Relaxed surfaces of Pt2Ge3 (Pnma)

Miller indices refer to the conventional cell with roughly a = 16.4 Å, b = 3.5 Å, c = 6.2 Å. A slab's termination, or an adsorbate's site, needn't be the most stable one. Unless it was free, the lattice is the bulk crystal's, which may come from another functional.

A (001) slab (48 Ge and 32 Pt atoms), relaxed in RPBE:
80
Lattice="7.0148 0 0 0 16.6937 0 0 0 26.072" pbc="T T F"
Ge 4.345 14.986 7.302
Ge 0.872 9.779 7.374
Ge 4.423 10.361 7.456
Ge 0.886 15.895 7.451
Ge 4.408 4.239 7.953
Ge 0.875 3.69 8.111
Pt 5.877 8.512 8.133
Pt 2.917 8.552 8.112
Pt 2.314 13.817 8.244
Pt 6.464 13.882 8.211
Pt 5.776 0.056 8.506
Pt 2.402 5.503 8.636
Pt 6.397 5.558 8.631
Pt 2.87 0.038 8.694
Ge 0.835 11.916 8.736
Ge 4.429 12.493 8.857
Ge 4.363 1.977 9.142
Ge 0.772 1.463 9.193
Ge 0.932 7.452 9.28
Ge 4.363 6.93 9.47
Ge 2.715 9.812 10.322
Ge 6.118 9.35 10.485
Ge 2.665 14.682 10.53
Ge 6.252 15.054 10.456
Ge 2.613 4.277 10.856
Ge 6.213 4.627 10.918
Pt 0.711 11.175 11.206
Pt 4.59 11.3 11.196
Pt 1.165 16.537 11.216
Pt 4.288 16.48 11.193
Pt 0.71 2.778 11.6
Pt 4.586 2.869 11.581
Pt 1.154 8.218 11.696
Pt 4.26 8.109 11.753
Ge 6.234 13.006 12.019
Ge 2.604 12.67 12.089
Ge 2.605 6.307 12.407
Ge 6.129 1.006 12.496
Ge 6.257 6.662 12.472
Ge 2.719 1.412 12.571
Ge 4.383 15.27 13.415
Ge 0.879 10.022 13.577
Ge 4.382 10.332 13.563
Ge 0.945 15.668 13.554
Ge 4.44 4.016 13.941
Ge 0.88 3.654 13.988
Pt 2.823 8.464 14.252
Pt 5.945 8.519 14.326
Pt 2.468 13.833 14.441
Pt 6.315 13.865 14.424
Pt 6.011 0.112 14.819
Pt 2.893 0.2 14.806
Pt 2.457 5.432 14.791
Pt 6.352 5.438 14.847
Ge 0.879 12.061 15.116
Ge 4.391 12.367 15.128
Ge 4.488 1.992 15.492
Ge 0.882 7.32 15.543
Ge 0.916 1.609 15.56
Ge 4.394 6.849 15.687
Ge 6.094 9.763 16.581
Ge 2.658 9.222 16.689
Ge 2.513 15.253 16.807
Ge 6.091 14.679 16.897
Ge 6.168 4.186 17.157
Ge 2.559 4.766 17.295
Pt 4.612 16.638 17.344
Pt 1.113 11.118 17.394
Pt 4.129 11.166 17.362
Pt 0.492 16.607 17.516
Pt 1.18 2.788 17.799
Pt 4.047 2.861 17.766
Ge 2.61 13.004 17.806
Pt 4.634 8.113 17.885
Pt 0.6 8.173 17.882
Ge 6.133 12.419 18.109
Ge 6.161 6.319 18.549
Ge 2.621 0.79 18.579
Ge 6.078 1.692 18.717
Ge 2.6 6.902 18.665

A (001) slab with H added as an adsorbate (48 Ge, 1 H and 32 Pt atoms), relaxed in RPBE with the first 56 atoms held:
81
Lattice="7.0148 0 0 0 16.6937 0 0 0 26.072" pbc="T T F"
Ge 0.872 9.779 6.124
Ge 4.345 14.986 6.052
Ge 4.423 10.361 6.206
Ge 0.886 15.895 6.201
Ge 4.408 4.239 6.703
Ge 0.875 3.69 6.861
Pt 5.877 8.512 6.883
Pt 2.917 8.552 6.862
Pt 2.314 13.817 6.994
Pt 6.464 13.882 6.961
Pt 5.776 0.056 7.256
Pt 2.87 0.038 7.444
Pt 2.402 5.503 7.386
Pt 6.397 5.558 7.381
Ge 0.835 11.916 7.486
Ge 4.429 12.493 7.607
Ge 0.772 1.463 7.943
Ge 4.363 1.977 7.892
Ge 0.932 7.452 8.03
Ge 4.363 6.93 8.22
Ge 2.715 9.812 9.072
Ge 6.118 9.35 9.235
Ge 6.252 15.054 9.206
Ge 2.665 14.682 9.28
Ge 2.613 4.277 9.606
Ge 6.213 4.627 9.668
Pt 4.59 11.3 9.946
Pt 4.288 16.48 9.943
Pt 0.711 11.175 9.956
Pt 1.165 16.537 9.966
Pt 4.586 2.869 10.331
Pt 0.71 2.778 10.35
Pt 1.154 8.218 10.446
Pt 4.26 8.109 10.503
Ge 2.604 12.67 10.839
Ge 6.234 13.006 10.769
Ge 6.129 1.006 11.246
Ge 2.605 6.307 11.157
Ge 6.257 6.662 11.222
Ge 2.719 1.412 11.321
Ge 4.383 15.27 12.165
Ge 0.879 10.022 12.327
Ge 4.382 10.332 12.313
Ge 0.945 15.668 12.304
Ge 0.88 3.654 12.738
Ge 4.44 4.016 12.691
Pt 2.823 8.464 13.002
Pt 5.945 8.519 13.076
Pt 2.468 13.833 13.191
Pt 6.315 13.865 13.174
Pt 2.457 5.432 13.541
Pt 6.011 0.112 13.569
Pt 2.893 0.2 13.556
Pt 6.352 5.438 13.597
Ge 0.879 12.061 13.866
Ge 4.391 12.367 13.878
Ge 0.916 1.605 14.322
Ge 4.481 1.988 14.257
Ge 0.883 7.32 14.298
Ge 4.394 6.85 14.441
Ge 6.094 9.754 15.339
Ge 2.664 9.224 15.445
Ge 6.105 14.753 15.615
Ge 2.542 15.329 15.629
Ge 6.168 4.192 15.919
Ge 2.564 4.768 16.042
Pt 1.109 11.127 16.14
Pt 4.134 11.175 16.112
Pt 4.616 16.672 16.142
Pt 0.519 16.639 16.307
Pt 4.058 2.869 16.54
Ge 2.611 13.025 16.496
Pt 1.176 2.8 16.564
Pt 4.635 8.109 16.649
Pt 0.61 8.176 16.639
Ge 6.132 12.465 16.805
Ge 6.173 6.324 17.305
Ge 2.634 0.875 17.441
Ge 2.603 6.893 17.429
Ge 6.085 1.704 17.493
H 2.657 0.576 18.973

A (001) slab with H added as an adsorbate (48 Ge, 1 H and 32 Pt atoms), relaxed in RPBE with the first 56 atoms held:
81
Lattice="7.0148 0 0 0 16.6937 0 0 0 26.072" pbc="T T F"
Ge 0.872 9.779 6.124
Ge 4.345 14.986 6.052
Ge 4.423 10.361 6.206
Ge 0.886 15.895 6.201
Ge 4.408 4.239 6.703
Ge 0.875 3.69 6.861
Pt 5.877 8.512 6.883
Pt 2.917 8.552 6.862
Pt 2.314 13.817 6.994
Pt 6.464 13.882 6.961
Pt 5.776 0.056 7.256
Pt 2.87 0.038 7.444
Pt 2.402 5.503 7.386
Pt 6.397 5.558 7.381
Ge 0.835 11.916 7.486
Ge 4.429 12.493 7.607
Ge 0.772 1.463 7.943
Ge 4.363 1.977 7.892
Ge 0.932 7.452 8.03
Ge 4.363 6.93 8.22
Ge 2.715 9.812 9.072
Ge 6.118 9.35 9.235
Ge 6.252 15.054 9.206
Ge 2.665 14.682 9.28
Ge 2.613 4.277 9.606
Ge 6.213 4.627 9.668
Pt 4.59 11.3 9.946
Pt 4.288 16.48 9.943
Pt 0.711 11.175 9.956
Pt 1.165 16.537 9.966
Pt 4.586 2.869 10.331
Pt 0.71 2.778 10.35
Pt 1.154 8.218 10.446
Pt 4.26 8.109 10.503
Ge 2.604 12.67 10.839
Ge 6.234 13.006 10.769
Ge 6.129 1.006 11.246
Ge 2.605 6.307 11.157
Ge 6.257 6.662 11.222
Ge 2.719 1.412 11.321
Ge 4.383 15.27 12.165
Ge 0.879 10.022 12.327
Ge 4.382 10.332 12.313
Ge 0.945 15.668 12.304
Ge 0.88 3.654 12.738
Ge 4.44 4.016 12.691
Pt 2.823 8.464 13.002
Pt 5.945 8.519 13.076
Pt 2.468 13.833 13.191
Pt 6.315 13.865 13.174
Pt 2.457 5.432 13.541
Pt 6.011 0.112 13.569
Pt 2.893 0.2 13.556
Pt 6.352 5.438 13.597
Ge 0.879 12.061 13.866
Ge 4.391 12.367 13.878
Ge 4.482 1.993 14.245
Ge 0.919 1.616 14.311
Ge 4.395 6.854 14.435
Ge 0.867 7.301 14.377
Ge 6.069 9.757 15.28
Ge 2.685 9.255 15.382
Ge 6.092 14.724 15.636
Ge 2.513 15.27 15.567
Ge 6.176 4.2 15.903
Ge 2.561 4.791 16.064
Pt 4.138 11.174 16.112
Pt 4.607 16.667 16.1
Pt 1.079 11.101 16.225
Pt 0.497 16.637 16.27
Pt 4.052 2.885 16.516
Ge 2.588 13 16.517
Pt 1.187 2.806 16.552
Pt 4.627 8.138 16.645
Pt 0.637 8.298 16.719
Ge 6.114 12.472 16.836
Ge 6.229 6.379 17.216
Ge 2.625 0.814 17.354
Ge 2.611 6.933 17.434
Ge 6.08 1.717 17.475
H 0.874 9.908 17.586
